Relaxed structures: Lu2ScCuO6

In Lu2ScCuO6, every Cu atom was replaced by Ag or Au. Each began in the structure of Lu2ScCuO6, and the atoms and the lattice relaxed within its symmetry.

Lu2ScCuO6 (P-1), relaxed in r2SCAN (VASP):
{"group": "P-1", "cell": {"a": 3.363, "b": 5.259, "c": 6.831, "alpha": 88.8, "beta": 78.32, "gamma": 88.49}, "sites": [["Cu", "1b", 0, 0, 0.5], ["Lu", "2i", 0.3939, 0.5369, 0.266], ["O", "2i", 0.1196, 0.1736, 0.7126], ["O", "2i", 0.1632, 0.6905, 0.5967], ["O", "2i", 0.4704, 0.25, 0.033], ["Sc", "1a", 0, 0, 0]]}

Lu2ScAgO6 (P-1), relaxed in PBEsol (VASP):
{"group": "P-1", "cell": {"a": 3.362, "b": 5.367, "c": 6.923, "alpha": 88.1, "beta": 77.65, "gamma": 89.1}, "sites": [["Ag", "1b", 0, 0, 0.5], ["Lu", "2i", 0.3861, 0.5354, 0.2605], ["O", "2i", 0.1271, 0.1838, 0.724], ["O", "2i", 0.1785, 0.6724, 0.5963], ["O", "2i", 0.4714, 0.2476, 0.0376], ["Sc", "1a", 0, 0, 0]]}

Lu2ScAuO6 (P-1), relaxed in PBEsol (VASP):
{"group": "P-1", "cell": {"a": 3.377, "b": 5.371, "c": 6.935, "alpha": 87.98, "beta": 77.87, "gamma": 89.18}, "sites": [["Au", "1b", 0, 0, 0.5], ["Lu", "2i", 0.3895, 0.5338, 0.2594], ["O", "2i", 0.1226, 0.1847, 0.7244], ["O", "2i", 0.1753, 0.6714, 0.5972], ["O", "2i", 0.4718, 0.2475, 0.037], ["Sc", "1a", 0, 0, 0]]}

Lu2ScAuO6 (P-1), held on the lattice of Lu2ScCuO6, relaxed in r2SCAN (VASP):
{"group": "P-1", "cell": {"a": 3.363, "b": 5.26, "c": 6.831, "alpha": 88.8, "beta": 78.32, "gamma": 88.49}, "sites": [["Au", "1b", 0, 0, 0.5], ["Lu", "2i", 0.3829, 0.5352, 0.2598], ["O", "2i", 0.1361, 0.1841, 0.7253], ["O", "2i", 0.179, 0.6705, 0.5993], ["O", "2i", 0.4731, 0.2469, 0.0371], ["Sc", "1a", 0, 0, 0]]}

Lu2ScAuO6 (P-1), held on the lattice of Lu2ScCuO6, relaxed in PBEsol (VASP):
{"group": "P-1", "cell": {"a": 3.351, "b": 5.234, "c": 6.791, "alpha": 88.78, "beta": 78.33, "gamma": 88.45}, "sites": [["Au", "1b", 0, 0, 0.5], ["Lu", "2i", 0.3827, 0.535, 0.2595], ["O", "2i", 0.1381, 0.1845, 0.725], ["O", "2i", 0.1785, 0.6702, 0.6], ["O", "2i", 0.4733, 0.2466, 0.0364], ["Sc", "1a", 0, 0, 0]]}
